Relaxed crystal structures

LaNdAl6 (P-6m2), relaxed in r2SCAN:
{"group": "P-6m2", "cell": {"a": 6.626, "c": 4.585}, "sites": [["La", "1a", 0, 0, 0], ["Nd", "1d", "1/3", "2/3", 0.5], ["Al", "3j", 0.5284, 0.4716, 0], ["Al", "3k", 0.8036, 0.1964, 0.5]]}

Cd7Ga (P-6m2), relaxed in r2SCAN:
{"group": "P-6m2", "cell": {"a": 5.877, "c": 5.865}, "sites": [["Cd", "1a", 0, 0, 0], ["Cd", "3j", 0.4994, 0.5006, 0], ["Cd", "3k", 0.8331, 0.1669, 0.5], ["Ga", "1d", "1/3", "2/3", 0.5]]}

Cd7Ga (P-6m2), relaxed in PBEsol:
{"group": "P-6m2", "cell": {"a": 6.007, "c": 5.275}, "sites": [["Cd", "1a", 0, 0, 0], ["Cd", "3j", 0.4987, 0.5013, 0], ["Cd", "3k", 0.8329, 0.1671, 0.5], ["Ga", "1d", "1/3", "2/3", 0.5]]}

Mg7Cd (P-6m2), relaxed in r2SCAN:
{"group": "P-6m2", "cell": {"a": 6.349, "c": 5.039}, "sites": [["Mg", "1a", 0, 0, 0], ["Mg", "3j", 0.4991, 0.5009, 0], ["Mg", "3k", 0.834, 0.166, 0.5], ["Cd", "1d", "1/3", "2/3", 0.5]]}

Mg7Ga (P-6m2), relaxed in r2SCAN:
{"group": "P-6m2", "cell": {"a": 6.246, "c": 5.071}, "sites": [["Mg", "1a", 0, 0, 0], ["Mg", "3j", 0.4977, 0.5023, 0], ["Mg", "3k", 0.8338, 0.1662, 0.5], ["Ga", "1d", "1/3", "2/3", 0.5]]}

LiMg7 (P-6m2), relaxed in r2SCAN:
{"group": "P-6m2", "cell": {"a": 6.322, "c": 5.12}, "sites": [["Li", "1a", 0, 0, 0], ["Mg", "1d", "1/3", "2/3", 0.5], ["Mg", "3j", 0.5002, 0.4998, 0], ["Mg", "3k", 0.835, 0.165, 0.5]]}

TiTaNi6 (P-6m2), relaxed in r2SCAN:
{"group": "P-6m2", "cell": {"a": 5.077, "c": 4.194}, "sites": [["Ti", "1a", 0, 0, 0], ["Ta", "1d", "1/3", "2/3", 0.5], ["Ni", "3j", 0.5053, 0.4947, 0], ["Ni", "3k", 0.8296, 0.1704, 0.5]]}

TiNi7 (P-6m2), relaxed in r2SCAN:
{"group": "P-6m2", "cell": {"a": 4.994, "c": 4.061}, "sites": [["Ti", "1a", 0, 0, 0], ["Ni", "1d", "1/3", "2/3", 0.5], ["Ni", "3j", 0.4985, 0.5015, 0], ["Ni", "3k", 0.8283, 0.1717, 0.5]]}

PrYAl6 (P-6m2), relaxed in r2SCAN:
{"group": "P-6m2", "cell": {"a": 6.438, "c": 4.586}, "sites": [["Pr", "1a", 0, 0, 0], ["Y", "1d", "1/3", "2/3", 0.5], ["Al", "3j", 0.5238, 0.4762, 0], ["Al", "3k", 0.8069, 0.1931, 0.5]]}
